Relaxed structures from a DFT study of interstitial H at the Σ5 (310)[001] symmetric tilt grain boundary in fluorite NiSi2

They can include metastable forms and reference structures, such as a clean host or a free molecule. Learned potentials proposed many of the starting structures, and made any amorphous part.

A periodic cell (HNi56Si112), relaxed in r2SCAN with the first 26 atoms held:
169
Lattice="5.3861 8.5162 0 -5.3861 8.5162 0 0 0 24.5604" pbc="T T T"
Ni -2.555 5.174 0.981
Ni 2.831 5.174 0.981
Si -3.897 9 1.099
Si 1.489 9.001 1.099
Si -1.43 9.138 1.162
Si 3.956 9.138 1.162
Ni 0.074 2.162 1.95
Ni 0.074 10.678 1.95
Ni -0.148 6.167 22.592
Ni -0.148 14.683 22.592
Si -3.992 10.443 22.722
Si 1.394 10.443 22.722
Si -1.388 10.543 22.737
Si 3.998 10.544 22.737
Si -1.474 4.523 23.595
Si -1.474 13.039 23.595
Si 1.407 4.787 23.678
Ni -2.56 8.873 23.684
Ni 2.826 8.874 23.684
Si 1.407 13.303 23.678
Ni -4.142 7.049 24.383
Si -1.248 7.027 24.362
Ni 1.244 7.049 24.383
Si 4.138 7.027 24.362
Si 0.133 2.947 24.469
Si 0.133 11.463 24.469
Si -3.95 6.647 2.029
Si 1.436 6.647 2.029
Si -1.296 6.661 2.138
Si 4.091 6.661 2.138
Si -1.289 3.992 2.629
Si 1.471 3.997 2.637
Si -1.289 12.508 2.629
Si 1.471 12.513 2.636
Ni -2.604 8.312 3.021
Ni 2.783 8.312 3.019
Ni 0.088 5.719 3.65
Ni 0.089 14.234 3.65
Si -3.969 10.015 3.687
Si -1.243 10.018 3.714
Si 1.418 10.015 3.684
Si 4.144 10.018 3.715
Ni -2.606 11.723 4.499
Ni 2.78 11.723 4.497
Si -3.976 7.413 4.583
Si -1.238 7.433 4.623
Si 1.411 7.413 4.581
Si 4.149 7.433 4.622
Si -1.267 4.876 5.319
Si 1.439 4.874 5.317
Si -1.266 13.392 5.32
Si 1.44 13.389 5.316
Ni 0.105 0.618 5.43
Ni 0.106 9.135 5.426
Si -1.268 2.316 6.199
Si -3.921 10.83 6.206
Si -1.267 10.831 6.2
Si 1.466 10.831 6.205
Ni -2.619 6.556 6.263
Ni 2.768 6.557 6.26
Ni 0.09 4.016 6.99
Ni 0.092 12.531 6.99
Si -3.955 8.263 7.11
Si -1.255 8.264 7.1
Si 1.432 8.264 7.107
Si 4.131 8.262 7.105
Si -1.257 5.679 7.909
Si 1.411 5.688 7.909
Ni -2.572 9.946 7.918
Ni 2.814 9.947 7.916
Si -1.254 14.196 7.904
Si 1.412 14.201 7.915
Si -1.232 3.153 8.706
Si 1.46 3.153 8.678
Si -1.239 11.675 8.707
Si 1.452 11.662 8.682
Ni 0.052 7.389 8.763
Ni 0.052 15.901 8.77
Ni 2.79 4.817 9.549
Ni -2.599 4.805 9.56
Si -3.952 9.076 9.592
Si 1.43 9.088 9.59
Si -1.301 9.118 9.797
Si 4.09 9.128 9.797
Ni 0.174 2.336 10.303
Ni 0.154 10.857 10.306
Si 1.414 6.503 10.44
Si -1.377 6.586 10.437
Si 4.008 6.592 10.443
Si -3.988 6.483 10.452
Si 1.499 3.982 11.301
Si 1.479 12.493 11.298
Si -1.365 3.742 11.353
Ni -2.814 8.147 11.402
Ni 2.581 8.179 11.397
Si -1.393 12.249 11.389
Si -4.106 10.006 12.076
Ni -1.252 9.989 12.096
Si 1.219 9.992 12.092
Ni 4.15 10.02 12.106
Si -0.059 5.597 12.168
Si -0.111 14.083 12.185
Ni -2.817 11.857 13.258
Ni 2.57 11.925 13.272
H -2.071 4.742 13.432
Si -3.941 7.884 13.439
Si 1.465 7.905 13.442
Si -1.469 8.035 13.376
Si 3.914 8.048 13.378
Ni -0.028 6.378 14.229
Ni -0.072 14.867 14.231
Si -1.433 10.38 14.31
Si 3.958 10.389 14.314
Si -4.08 10.369 14.416
Si 1.317 10.404 14.425
Si 1.312 4.536 14.896
Si -1.468 13.032 14.921
Si -1.401 4.546 15.015
Si 1.225 13.022 14.973
Ni -2.78 8.716 15.301
Ni 2.619 8.744 15.305
Ni -0.076 2.81 15.928
Ni -0.101 11.292 15.948
Si -4.139 7.016 15.997
Si -1.402 7.027 15.961
Si 1.264 7.031 16.003
Si 3.977 7.027 15.968
Ni -2.769 5.295 16.762
Ni 2.619 5.315 16.78
Si -4.137 9.604 16.906
Si -1.411 9.609 16.872
Si 1.242 9.593 16.912
Si 3.99 9.626 16.868
Si -1.428 3.63 17.627
Si 1.282 3.644 17.606
Si 1.27 12.146 17.608
Si -1.438 12.157 17.61
Ni -0.1 7.888 17.715
Ni -0.094 16.418 17.712
Si -1.457 6.192 18.489
Si 1.281 6.198 18.488
Si -1.454 14.719 18.491
Si 1.281 14.718 18.481
Ni -2.763 10.474 18.551
Ni 2.627 10.469 18.551
Ni -0.077 4.496 19.28
Ni -0.075 13.018 19.272
Si -4.121 8.766 19.392
Si -1.422 8.767 19.396
Si 1.263 8.763 19.391
Si 3.966 8.764 19.398
Si -1.399 2.824 20.203
Si 1.268 2.834 20.198
Ni -2.802 7.078 20.201
Ni 2.583 7.081 20.206
Si -1.399 11.344 20.196
Si 1.268 11.352 20.196
Si -1.44 5.363 20.969
Si 1.25 5.354 20.997
Si -1.439 13.88 20.967
Si 1.249 13.871 20.996
Ni -0.04 1.127 21.057
Ni -0.041 9.646 21.054
Ni -2.771 12.22 21.838
Ni 2.613 12.22 21.839
Si -1.417 7.943 21.876
Si 3.968 7.944 21.878
Si -4.077 7.907 22.083
Si 1.309 7.908 22.085

A periodic cell (HNi56Si112), relaxed in r2SCAN with the first 26 atoms held:
169
Lattice="5.3861 8.5162 0 -5.3861 8.5162 0 0 0 24.5604" pbc="T T T"
Ni -2.555 5.174 0.981
Ni 2.831 5.174 0.981
Si -3.897 9 1.099
Si 1.489 9.001 1.099
Si -1.43 9.138 1.162
Si 3.956 9.138 1.162
Ni 0.074 2.162 1.95
Ni 0.074 10.678 1.95
Ni -0.148 6.167 22.592
Ni -0.148 14.683 22.592
Si -3.992 10.443 22.722
Si 1.394 10.443 22.722
Si -1.388 10.543 22.737
Si 3.998 10.544 22.737
Si -1.474 4.523 23.595
Si -1.474 13.039 23.595
Si 1.407 4.787 23.678
Ni -2.56 8.873 23.684
Ni 2.826 8.874 23.684
Si 1.407 13.303 23.678
Ni -4.142 7.049 24.383
Si -1.248 7.027 24.362
Ni 1.244 7.049 24.383
Si 4.138 7.027 24.362
Si 0.133 2.947 24.469
Si 0.133 11.463 24.469
Si -3.951 6.645 2.028
Si 1.431 6.642 2.033
Si -1.293 6.655 2.142
Si 4.087 6.662 2.138
Si -1.293 3.988 2.632
Si 1.469 3.993 2.64
Si -1.295 12.504 2.633
Si 1.47 12.511 2.636
Ni -2.601 8.31 3.02
Ni 2.777 8.31 3.022
Ni 0.085 14.23 3.645
Ni 0.085 5.709 3.666
Si -3.973 10.01 3.688
Si -1.243 10.017 3.718
Si 1.41 10.012 3.69
Si 4.14 10.017 3.716
Ni -2.615 11.716 4.505
Ni 2.773 11.719 4.502
Si -3.98 7.408 4.576
Si -1.242 7.429 4.627
Si 1.405 7.411 4.586
Si 4.144 7.424 4.621
Si -1.272 4.862 5.337
Si 1.43 4.859 5.337
Si -1.27 13.384 5.316
Si 1.428 13.382 5.316
Ni 0.101 0.611 5.426
Ni 0.099 9.134 5.441
Si -1.275 2.305 6.203
Si 1.457 2.304 6.215
Si -1.285 10.823 6.213
Si 1.466 10.827 6.216
Ni 2.766 6.548 6.26
Ni -2.632 6.551 6.257
Ni 0.079 3.989 7.024
Ni 0.077 12.524 6.993
Si -3.968 8.253 7.111
Si -1.273 8.257 7.102
Si 1.434 8.257 7.109
Si 4.129 8.253 7.1
Si -1.27 5.668 7.897
Si 1.407 5.671 7.904
Ni -2.596 9.935 7.941
Ni 2.823 9.94 7.932
Si -1.269 14.184 7.912
Si 1.405 14.19 7.91
Si 1.432 3.125 8.725
Ni 0.044 7.371 8.747
Si -1.244 11.659 8.716
Si 1.449 11.658 8.679
Si -1.219 3.122 8.771
Ni 0.041 15.889 8.771
Ni -2.604 4.799 9.55
Ni 2.767 4.796 9.557
Si -3.958 9.04 9.615
Si 1.41 9.067 9.584
Si -1.279 9.112 9.778
Si 4.067 9.112 9.796
Ni 0.17 10.853 10.317
Ni 0.206 2.294 10.446
Si 1.368 6.474 10.437
Si -1.351 6.552 10.423
Si 3.993 6.572 10.432
Si -3.985 6.484 10.451
Si 1.452 12.525 11.317
Si -1.455 3.782 11.379
Si 1.512 4.04 11.351
Ni -2.741 8.099 11.401
Ni 2.542 8.105 11.388
Si -1.37 12.278 11.372
H -0.014 1.697 11.999
Si -3.614 10.114 12.025
Ni 3.81 10.072 12.024
Ni -1.282 10.023 12.081
Si 1.35 10.035 12.057
Si -0.123 5.555 12.21
Si -0.113 14.121 12.191
Ni -2.745 11.913 13.312
Ni 2.537 11.915 13.298
Si 1.419 7.91 13.441
Si -3.942 7.952 13.437
Si -1.459 8.041 13.404
Si 3.883 8.064 13.375
Ni -0.059 6.353 14.24
Ni -0.061 14.919 14.223
Si -1.394 10.38 14.329
Si 3.942 10.391 14.288
Si -4.07 10.359 14.383
Si 1.281 10.377 14.41
Si -1.46 4.531 14.923
Si 1.318 4.539 14.926
Si -1.427 13.071 14.939
Si 1.288 13.073 14.92
Ni -2.743 8.732 15.309
Ni 2.602 8.737 15.301
Ni -0.07 2.799 15.897
Ni -0.069 11.335 15.948
Si -4.121 7.033 15.989
Si -1.398 7.02 15.976
Si 1.257 7.023 16.001
Si 3.979 7.038 15.965
Ni -2.768 5.32 16.783
Ni 2.626 5.324 16.788
Si -4.131 9.611 16.892
Si -1.389 9.633 16.878
Si 1.251 9.614 16.91
Si 3.991 9.628 16.855
Si -1.42 3.646 17.583
Si 1.281 3.645 17.587
Si -1.427 12.169 17.609
Si 1.29 12.165 17.612
Ni -0.088 7.905 17.717
Ni -0.089 16.422 17.706
Si -1.451 6.208 18.492
Si 1.286 6.21 18.489
Ni -2.759 10.484 18.544
Ni 2.641 10.481 18.544
Si -1.446 14.726 18.494
Si 1.282 14.726 18.485
Ni -0.075 4.502 19.261
Ni -0.073 13.022 19.277
Si -4.117 8.773 19.385
Si -1.421 8.774 19.394
Si 1.276 8.774 19.388
Si 3.972 8.772 19.393
Si -1.393 2.831 20.195
Si 1.27 2.84 20.192
Ni -2.801 7.088 20.206
Ni 2.589 7.088 20.208
Si -1.398 11.349 20.195
Si 1.275 11.357 20.191
Si -1.438 5.365 20.963
Si 1.251 5.358 20.99
Ni -0.037 9.649 21.05
Si -1.439 13.882 20.969
Si 1.253 13.876 20.996
Ni -0.037 1.13 21.054
Ni -2.773 12.221 21.838
Ni 2.616 12.221 21.837
Si -1.414 7.948 21.877
Si 3.973 7.947 21.878
Si -4.076 7.909 22.084
Si 1.311 7.91 22.084

A periodic cell (HNi56Si112), relaxed in r2SCAN with the first 26 atoms held:
169
Lattice="5.3861 8.5162 0 -5.3861 8.5162 0 0 0 24.5604" pbc="T T T"
Ni -2.555 5.174 0.981
Ni 2.831 5.174 0.981
Si -3.897 9 1.099
Si 1.489 9.001 1.099
Si -1.43 9.138 1.162
Si 3.956 9.138 1.162
Ni 0.074 2.162 1.95
Ni 0.074 10.678 1.95
Ni -0.148 6.167 22.592
Ni -0.148 14.683 22.592
Si -3.992 10.443 22.722
Si 1.394 10.443 22.722
Si -1.388 10.543 22.737
Si 3.998 10.544 22.737
Si -1.474 4.523 23.595
Si -1.474 13.039 23.595
Si 1.407 4.787 23.678
Ni -2.56 8.873 23.684
Ni 2.826 8.874 23.684
Si 1.407 13.303 23.678
Ni -4.142 7.049 24.383
Si -1.248 7.027 24.362
Ni 1.244 7.049 24.383
Si 4.138 7.027 24.362
Si 0.133 2.947 24.469
Si 0.133 11.463 24.469
Si -3.949 6.645 2.029
Si 1.436 6.644 2.03
Si -1.292 6.656 2.138
Si 4.095 6.656 2.138
Si -1.29 3.985 2.634
Si 1.474 3.99 2.637
Si -1.291 12.502 2.631
Si 1.474 12.505 2.641
Ni -2.599 8.307 3.019
Ni 2.786 8.306 3.02
Ni 0.092 14.225 3.65
Ni 0.09 5.708 3.651
Si -3.969 10.007 3.685
Si -1.237 10.01 3.718
Si 1.417 10.007 3.686
Si 4.148 10.01 3.717
Ni -2.606 11.711 4.5
Ni 2.78 11.707 4.509
Si -3.971 7.402 4.579
Si -1.234 7.423 4.622
Si 1.414 7.403 4.58
Si 4.152 7.422 4.621
Si -1.263 4.859 5.321
Si 1.437 4.856 5.318
Si -1.261 13.373 5.318
Si 1.439 13.375 5.319
Ni 0.112 0.606 5.427
Ni 0.11 9.124 5.43
Si -1.268 2.292 6.214
Si -3.913 10.815 6.213
Si -1.268 10.816 6.205
Si 1.474 10.809 6.223
Ni -2.615 6.542 6.255
Ni 2.771 6.539 6.254
Ni 0.088 3.992 6.996
Ni 0.092 12.51 6.995
Si -3.947 8.25 7.107
Si -1.253 8.247 7.1
Si 1.438 8.246 7.106
Si 4.137 8.242 7.096
Si -1.256 5.658 7.9
Si 1.418 5.659 7.897
Ni -2.565 9.927 7.93
Ni 2.824 9.912 7.949
Si -1.253 14.173 7.895
Si 1.422 14.178 7.903
Si -1.215 3.123 8.735
Si 1.45 3.121 8.693
Si -1.212 11.636 8.732
Si 1.458 11.642 8.69
Ni 0.054 7.365 8.755
Ni 0.063 15.883 8.756
Ni -2.592 4.787 9.548
Ni 2.792 4.781 9.546
Si 1.435 9.034 9.611
Si -3.951 9.053 9.6
Si -1.285 9.109 9.803
Si 4.103 9.097 9.826
Ni 0.191 2.308 10.365
Si 1.378 6.443 10.415
Si -3.976 6.469 10.44
Si 4.039 6.541 10.395
Si -1.364 6.554 10.426
Ni 0.206 10.821 10.354
Si 1.49 4 11.324
Si 1.486 12.526 11.314
Si -1.391 3.731 11.381
Ni -2.782 8.101 11.4
Si -1.384 12.25 11.381
Ni 2.579 8.03 11.456
Si -3.883 10.06 12.038
Si 1.48 10.05 12.044
Ni -1.391 10.038 12.055
Ni 3.966 10.008 12.059
Si -0.116 5.56 12.199
Si -0.106 14.088 12.189
H 2.755 7.047 12.68
Ni -2.798 11.907 13.3
Ni 2.572 11.897 13.281
Si -3.957 7.93 13.431
Si -1.484 8.062 13.392
Si 1.285 8.017 13.498
Si 3.979 8.109 13.455
Ni -0.086 6.361 14.24
Ni -0.05 14.889 14.234
Si -1.415 10.394 14.306
Si 3.956 10.432 14.311
Si -4.108 10.38 14.389
Si 1.268 10.42 14.407
Si -1.463 4.542 14.934
Si 1.298 4.546 14.924
Si -1.453 13.06 14.933
Si 1.299 13.065 14.926
Ni -2.776 8.747 15.298
Ni 2.599 8.748 15.281
Ni -0.08 2.816 15.934
Ni -0.083 11.342 15.946
Si -4.129 7.036 15.999
Si -1.42 7.036 15.975
Si 1.252 7.026 15.996
Si 3.967 7.035 15.961
Ni -2.774 5.325 16.79
Ni 2.615 5.331 16.786
Si -4.143 9.619 16.9
Si -1.404 9.638 16.865
Si 1.245 9.622 16.905
Si 3.976 9.635 16.863
Si -1.433 3.656 17.604
Si 1.28 3.653 17.602
Si -1.437 12.176 17.608
Si 1.278 12.17 17.614
Ni -0.097 7.912 17.708
Ni -0.104 16.427 17.703
Si -1.453 6.212 18.492
Si 1.276 6.217 18.489
Ni -2.761 10.486 18.546
Ni 2.628 10.486 18.547
Si -1.455 14.729 18.495
Si 1.271 14.731 18.487
Ni -0.077 4.509 19.272
Ni -0.082 13.026 19.279
Si -4.123 8.776 19.382
Si -1.423 8.778 19.392
Si 1.266 8.776 19.386
Si 3.963 8.777 19.394
Si -1.397 2.834 20.196
Si 1.267 2.843 20.194
Ni -2.805 7.091 20.202
Ni 2.582 7.092 20.208
Si -1.4 11.349 20.197
Si 1.266 11.36 20.194
Si -1.443 5.37 20.966
Si 1.251 5.36 20.994
Si -1.444 13.886 20.97
Si 1.25 13.877 20.995
Ni -0.039 1.132 21.053
Ni -0.04 9.649 21.052
Ni -2.773 12.222 21.839
Ni 2.614 12.222 21.837
Si -1.417 7.947 21.876
Si 3.971 7.948 21.877
Si -4.078 7.911 22.085
Si 1.308 7.911 22.085

A slab (HNi56Si112), relaxed in r2SCAN with the first 26 atoms held:
169
Lattice="5.3861 8.5162 0 -5.3861 8.5162 0 0 0 37.64" pbc="T T F"
Ni -0.23 6.217 18.13
Ni -0.23 14.733 18.13
Si -4.056 10.479 18.212
Si 1.33 10.479 18.212
Si -1.439 10.577 18.234
Si 3.947 10.577 18.234
Si -1.525 4.531 19.101
Si -1.525 13.046 19.101
Si 1.354 4.805 19.171
Ni -2.628 8.946 19.198
Ni 2.758 8.946 19.198
Si 1.354 13.321 19.171
Ni -4.043 7.02 19.839
Si -1.496 6.996 19.829
Ni 1.343 7.019 19.839
Si 3.89 6.996 19.829
Si 0.082 2.97 19.974
Si 0.082 11.487 19.974
Ni -2.606 5.163 21.07
Ni 2.78 5.162 21.07
Si -3.947 8.991 21.174
Si 1.439 8.991 21.174
Si -1.452 9.127 21.224
Si 3.934 9.127 21.224
Ni 0.034 2.175 22.011
Ni 0.034 10.691 22.011
Si 2.555 4.209 6.508
Si 2.555 12.725 6.508
Si 1.26 2.431 7.277
Si 1.26 10.947 7.277
Si -0.974 3.221 7.65
Si -0.974 11.737 7.651
Si 0.85 4.914 8.06
Si 0.85 13.43 8.06
Ni -0.114 0.995 8.221
Ni -0.114 9.511 8.221
Si -4.033 7.879 8.911
Si -1.598 7.871 8.908
Si 1.354 7.878 8.911
Si 3.788 7.871 8.908
Ni -2.832 12.038 9.003
Ni 2.554 12.038 9.003
Ni -0.074 6.219 9.739
Ni -0.075 14.735 9.739
Si -4.156 10.374 9.834
Si -1.477 10.366 9.805
Si 1.23 10.374 9.834
Si 3.909 10.366 9.805
Si -1.466 4.525 10.548
Si -1.466 13.041 10.548
Si 1.225 4.483 10.594
Si 1.225 12.999 10.594
Ni -2.823 8.769 10.791
Ni 2.563 8.769 10.792
Si -1.448 7.043 11.4
Si 3.938 7.043 11.4
Si -4.187 7.051 11.441
Si 1.199 7.051 11.441
Ni -0.121 2.787 11.505
Ni -0.121 11.303 11.505
Ni -2.819 5.379 12.316
Ni 2.567 5.379 12.317
Si -4.18 9.617 12.386
Si -1.467 9.634 12.374
Si 1.206 9.617 12.386
Si 3.919 9.634 12.374
Si -1.483 3.672 13.128
Si 1.234 3.669 13.149
Si -1.483 12.188 13.128
Si 1.235 12.185 13.149
Ni -0.151 7.904 13.174
Ni -0.151 16.42 13.173
Si -1.508 6.242 14.02
Si 1.222 6.242 14.004
Si 3.878 6.242 14.02
Si 1.222 14.758 14.003
Ni -2.815 10.507 14.057
Ni 2.571 10.507 14.058
Ni -0.133 4.533 14.8
Ni -0.132 13.05 14.799
Si -4.182 8.796 14.866
Si -1.473 8.793 14.881
Si 1.204 8.796 14.866
Si 3.913 8.793 14.881
Si -1.454 2.858 15.702
Si 1.209 2.863 15.707
Ni -2.866 7.132 15.728
Ni 2.52 7.132 15.728
Si -1.454 11.374 15.702
Si 1.209 11.379 15.707
Ni -0.098 1.147 16.544
Si -1.499 5.408 16.482
Si 1.181 5.405 16.519
Ni -0.098 9.663 16.545
Si -1.499 13.924 16.482
Si 1.181 13.921 16.519
Ni -2.83 12.258 17.336
Ni 2.556 12.258 17.336
Si -1.476 7.993 17.391
Si 3.911 7.993 17.391
Si -4.136 7.938 17.601
Si 1.25 7.938 17.601
Si -3.999 6.658 22.083
Si 1.383 6.656 22.083
Si -1.302 6.675 22.176
Si 4.086 6.674 22.178
Si -1.336 3.993 22.704
Si 1.43 3.995 22.711
Si -1.332 12.51 22.713
Si 1.429 12.516 22.7
Ni -2.64 8.304 23.075
Ni 2.739 8.31 23.071
Ni 0.047 5.703 23.706
Si -3.997 10.021 23.739
Si 1.377 10.017 23.749
Ni 0.06 14.222 23.709
Si -1.293 10.02 23.775
Si 4.091 10.025 23.764
Ni 2.729 11.726 24.544
Si 1.369 7.402 24.634
Ni -2.65 11.719 24.565
Si -3.999 7.399 24.651
Si -1.281 7.412 24.679
Si 4.113 7.416 24.659
Ni 0.064 0.621 25.432
Si -1.296 4.852 25.389
Si 1.383 4.851 25.391
Si -1.287 13.369 25.39
Si 1.389 13.371 25.407
Ni 0.051 9.129 25.461
Si -1.305 2.32 26.25
Si 1.408 2.309 26.284
Ni -2.635 6.519 26.32
Ni 2.739 6.522 26.269
Si -1.318 10.825 26.285
Si 1.402 10.84 26.259
Ni 0.036 3.99 27.076
Si -3.973 8.261 27.114
Si -1.308 8.256 27.147
Si 1.432 8.264 27.111
Si 4.059 8.274 27.086
Ni 0.041 12.504 27.088
Si 1.391 5.66 27.94
Ni -2.647 9.93 27.931
Ni 2.752 9.964 27.88
Si -1.276 5.678 28.018
Si -1.309 14.18 27.973
Si 1.37 14.19 27.991
Ni 0.013 15.923 28.639
Ni 0.102 7.41 28.705
Si 1.418 3.15 28.856
Si -1.34 3.159 28.884
Si -1.353 11.673 28.877
Si 1.428 11.668 28.868
Ni -2.664 4.89 29.628
Ni 2.709 4.883 29.61
Si 1.413 9.12 29.647
Si -4.005 9.012 29.73
Si -1.3 9.026 29.745
Si 4.064 9.046 29.712
Ni 0.049 2.177 30.302
Ni 0.033 10.72 30.309
Si -1.138 6.448 30.485
Si 1.253 6.391 30.539
Si -1.227 15.001 30.468
Si 1.181 14.987 30.472
Ni -2.66 7.934 31.127
Ni 2.657 8.035 31.133
H 1.496 7.262 31.939

A slab (HNi56Si112), relaxed in r2SCAN with the first 26 atoms held:
169
Lattice="5.3861 8.5162 0 -5.3861 8.5162 0 0 0 37.64" pbc="T T F"
Ni -0.23 6.217 18.13
Ni -0.23 14.733 18.13
Si -4.056 10.479 18.212
Si 1.33 10.479 18.212
Si -1.439 10.577 18.234
Si 3.947 10.577 18.234
Si -1.525 4.531 19.101
Si -1.525 13.046 19.101
Si 1.354 4.805 19.171
Ni -2.628 8.946 19.198
Ni 2.758 8.946 19.198
Si 1.354 13.321 19.171
Ni -4.043 7.02 19.839
Si -1.496 6.996 19.829
Ni 1.343 7.019 19.839
Si 3.89 6.996 19.829
Si 0.082 2.97 19.974
Si 0.082 11.487 19.974
Ni -2.606 5.163 21.07
Ni 2.78 5.162 21.07
Si -3.947 8.991 21.174
Si 1.439 8.991 21.174
Si -1.452 9.127 21.224
Si 3.934 9.127 21.224
Ni 0.034 2.175 22.011
Ni 0.034 10.691 22.011
Si 2.439 12.646 6.542
Si 2.514 4.526 6.641
H 0.041 10.143 6.774
Si 1.38 2.51 7.281
Si 0.679 11.457 7.54
Si -0.977 3.24 7.618
Si -0.941 13.148 8.041
Si 0.722 4.966 8.077
Ni -0.072 1.068 8.182
Ni -0.094 9.444 8.246
Si 1.616 14.132 8.22
Si -4.057 7.913 8.846
Si -1.551 7.858 8.911
Si 1.391 7.891 8.924
Si 3.824 7.919 8.858
Ni -2.843 12.084 9.002
Ni 2.564 12.159 9.046
Ni -0.158 14.67 9.669
Ni -0.061 6.237 9.801
Si -4.155 10.439 9.842
Si -1.497 10.359 9.75
Si 1.222 10.405 9.786
Si 3.93 10.434 9.774
Si -1.448 4.545 10.608
Si 1.215 4.493 10.609
Si -1.467 12.977 10.584
Si 1.197 13.007 10.635
Ni -2.882 8.71 10.727
Ni 2.61 8.824 10.777
Si -4.232 7.022 11.437
Si -1.46 7.046 11.423
Si 1.238 7.096 11.443
Si 3.938 7.062 11.383
Ni -0.116 2.801 11.527
Ni -0.143 11.285 11.509
Ni -2.842 5.379 12.339
Ni 2.588 5.384 12.301
Si -1.494 9.604 12.313
Si -4.185 9.602 12.367
Si 1.219 9.627 12.373
Si 3.93 9.651 12.385
Si -1.492 3.674 13.143
Si 1.247 3.682 13.148
Ni -0.145 7.916 13.162
Si -1.481 12.18 13.15
Si 1.218 12.172 13.156
Ni -0.157 16.411 13.172
Si 1.224 6.247 13.995
Si 3.881 6.238 14.021
Si -1.508 6.251 14.016
Ni -2.814 10.493 14.031
Si 1.218 14.763 14.025
Ni 2.569 10.508 14.066
Ni -0.127 4.541 14.794
Ni -0.135 13.047 14.812
Si -4.182 8.792 14.858
Si -1.464 8.797 14.874
Si 1.2 8.801 14.864
Si 3.911 8.792 14.877
Si -1.451 2.863 15.703
Si 1.21 2.859 15.694
Ni -2.857 7.139 15.733
Ni 2.517 7.132 15.723
Si -1.457 11.364 15.698
Si 1.21 11.378 15.713
Ni -0.097 1.147 16.539
Si -1.496 5.41 16.482
Si 1.181 5.406 16.519
Ni -0.097 9.664 16.549
Si -1.503 13.924 16.486
Si 1.185 13.925 16.522
Ni -2.832 12.252 17.329
Ni 2.559 12.261 17.337
Si -1.474 7.995 17.393
Si 3.91 7.993 17.388
Si -4.134 7.94 17.602
Si 1.249 7.938 17.6
Si -4.003 6.657 22.083
Si 1.384 6.657 22.083
Si -1.303 6.675 22.177
Si 4.083 6.675 22.177
Si -1.335 3.992 22.71
Si 1.429 3.997 22.71
Si -1.335 12.508 22.71
Si 1.429 12.513 22.71
Ni -2.645 8.308 23.074
Ni 2.741 8.307 23.075
Ni 0.05 5.703 23.704
Si -4.003 10.021 23.746
Si 1.383 10.021 23.746
Ni 0.05 14.219 23.705
Si -1.296 10.025 23.769
Si 4.091 10.025 23.768
Si -4.013 7.4 24.641
Si 1.372 7.4 24.641
Ni -2.651 11.72 24.561
Ni 2.735 11.72 24.56
Si -1.278 7.413 24.669
Si 4.109 7.413 24.669
Ni 0.055 0.623 25.443
Si -1.29 4.852 25.392
Si 1.382 4.85 25.398
Ni 0.054 9.139 25.443
Si -1.289 13.368 25.393
Si 1.382 13.366 25.398
Si -1.313 2.314 26.279
Si 1.408 2.315 26.28
Ni -2.649 6.516 26.29
Ni 2.737 6.517 26.29
Si -1.313 10.83 26.28
Si 1.408 10.831 26.28
Ni 0.044 3.989 27.087
Si -3.962 8.265 27.104
Si -1.329 8.265 27.104
Si 1.424 8.265 27.103
Si 4.058 8.265 27.104
Ni 0.045 12.505 27.087
Ni -2.643 9.941 27.925
Ni 2.744 9.941 27.924
Si -1.293 5.669 27.983
Si 1.383 5.669 27.982
Si -1.293 14.185 27.983
Si 1.383 14.185 27.983
Ni 0.045 7.41 28.638
Ni 0.044 15.926 28.638
Si -1.333 3.156 28.885
Si 1.426 3.153 28.878
Si -1.333 11.671 28.885
Si 1.426 11.669 28.879
Ni -2.649 4.89 29.62
Ni 2.737 4.89 29.619
Si -3.996 9.032 29.715
Si -1.296 9.034 29.721
Si 1.39 9.033 29.714
Si 4.09 9.034 29.721
Ni 0.049 2.181 30.316
Ni 0.049 10.697 30.317
Si -1.155 6.487 30.468
Si 1.248 6.486 30.469
Si -1.157 15.004 30.468
Si 1.246 15.001 30.469
Ni -2.648 7.994 31.14
Ni 2.738 7.997 31.14
